Relaxed structures: P63mc BeO(10-10) on C2/c CaAl4O7(100)

4 cells of BeO(10-10) on 1 of CaAl4O7(100), with [1-210] along [001]; the film is strained by +1.5% and +1.2% in the plane and −0.6% along its normal. The learned potential PET-MAD placed the film on the substrate, for up to three pairs of terminations. DFT then relaxed up to 6 Å on each side of the interface, with the rest of the substrate held and the rest of the film rigid, and the same atoms of each slab alone.

The strained slab of P63mc BeO(10-10) alone (56 Be and 56 O atoms), relaxed in r2SCAN+rVV10:
112
Lattice="5.441 0 0 0 8.8619 0 0 0 28" pbc="T T F"
O 2.247 2.009 6.73
O 4.967 2.009 6.731
O 2.247 6.44 6.731
O 4.968 6.44 6.73
Be 2.247 0.518 6.932
Be 4.967 0.519 6.932
Be 2.247 4.95 6.932
Be 4.967 4.95 6.932
Be 0.886 2.572 7.335
Be 3.607 2.571 7.335
Be 0.887 7.003 7.335
Be 3.607 7.002 7.335
O 0.886 4.259 7.39
O 3.607 4.259 7.39
O 0.886 8.69 7.389
O 3.607 8.69 7.39
Be 0.887 0.388 9.023
Be 3.607 0.388 9.023
O 0.886 2.037 9.005
O 3.607 2.037 9.005
Be 0.886 4.819 9.023
Be 3.607 4.819 9.023
O 0.886 6.467 9.005
O 3.607 6.468 9.005
Be 2.246 2.574 9.74
Be 4.967 2.574 9.74
O 2.247 4.257 9.741
O 4.967 4.257 9.741
Be 2.247 7.005 9.74
Be 4.968 7.005 9.74
O 2.247 8.688 9.741
O 4.967 8.688 9.741
Be 2.247 0.376 11.299
Be 4.967 0.376 11.299
O 2.247 2.042 11.304
O 4.968 2.042 11.304
Be 2.247 4.806 11.299
Be 4.967 4.806 11.299
O 2.247 6.473 11.304
O 4.968 6.473 11.304
Be 0.886 2.591 12.07
Be 3.607 2.591 12.07
O 0.887 4.258 12.065
O 3.607 4.258 12.065
Be 0.886 7.022 12.07
Be 3.607 7.022 12.07
O 0.887 8.689 12.065
O 3.607 8.689 12.065
Be 0.886 0.376 13.615
Be 3.607 0.376 13.615
O 0.887 2.042 13.62
O 3.607 2.042 13.62
Be 0.886 4.806 13.615
Be 3.607 4.806 13.615
O 0.887 6.473 13.62
O 3.607 6.473 13.62
Be 2.247 2.591 14.385
Be 4.967 2.591 14.385
O 2.247 4.258 14.381
O 4.968 4.258 14.381
Be 2.247 7.022 14.385
Be 4.967 7.022 14.385
O 2.247 8.689 14.381
O 4.968 8.689 14.381
Be 2.247 0.376 15.93
Be 4.967 0.376 15.93
O 2.247 2.042 15.935
O 4.968 2.042 15.935
Be 2.247 4.806 15.93
Be 4.967 4.806 15.93
O 2.247 6.473 15.935
O 4.968 6.473 15.935
Be 0.886 2.591 16.701
Be 3.607 2.591 16.701
O 0.887 4.258 16.696
O 3.607 4.258 16.696
Be 0.886 7.022 16.701
Be 3.607 7.022 16.701
O 0.887 8.689 16.696
O 3.607 8.689 16.696
Be 0.885 0.362 18.253
Be 3.606 0.362 18.253
O 0.886 2.04 18.256
O 3.607 2.04 18.256
Be 0.885 4.793 18.253
Be 3.606 4.793 18.253
O 0.886 6.471 18.256
O 3.607 6.471 18.256
Be 2.246 2.605 18.969
Be 4.967 2.605 18.969
O 2.245 4.252 18.989
O 4.966 4.252 18.989
Be 2.246 7.036 18.969
Be 4.967 7.036 18.969
O 2.245 8.683 18.989
O 4.966 8.683 18.989
Be 2.247 0.355 20.647
Be 4.967 0.355 20.647
O 2.246 2.041 20.598
O 4.966 2.041 20.598
Be 2.247 4.786 20.647
Be 4.967 4.786 20.647
O 2.246 6.471 20.598
O 4.966 6.471 20.598
Be 0.885 2.732 21.05
Be 3.606 2.732 21.05
Be 0.885 7.163 21.05
Be 3.606 7.163 21.05
O 0.886 4.224 21.259
O 3.607 4.224 21.259
O 0.886 8.655 21.259
O 3.607 8.655 21.259
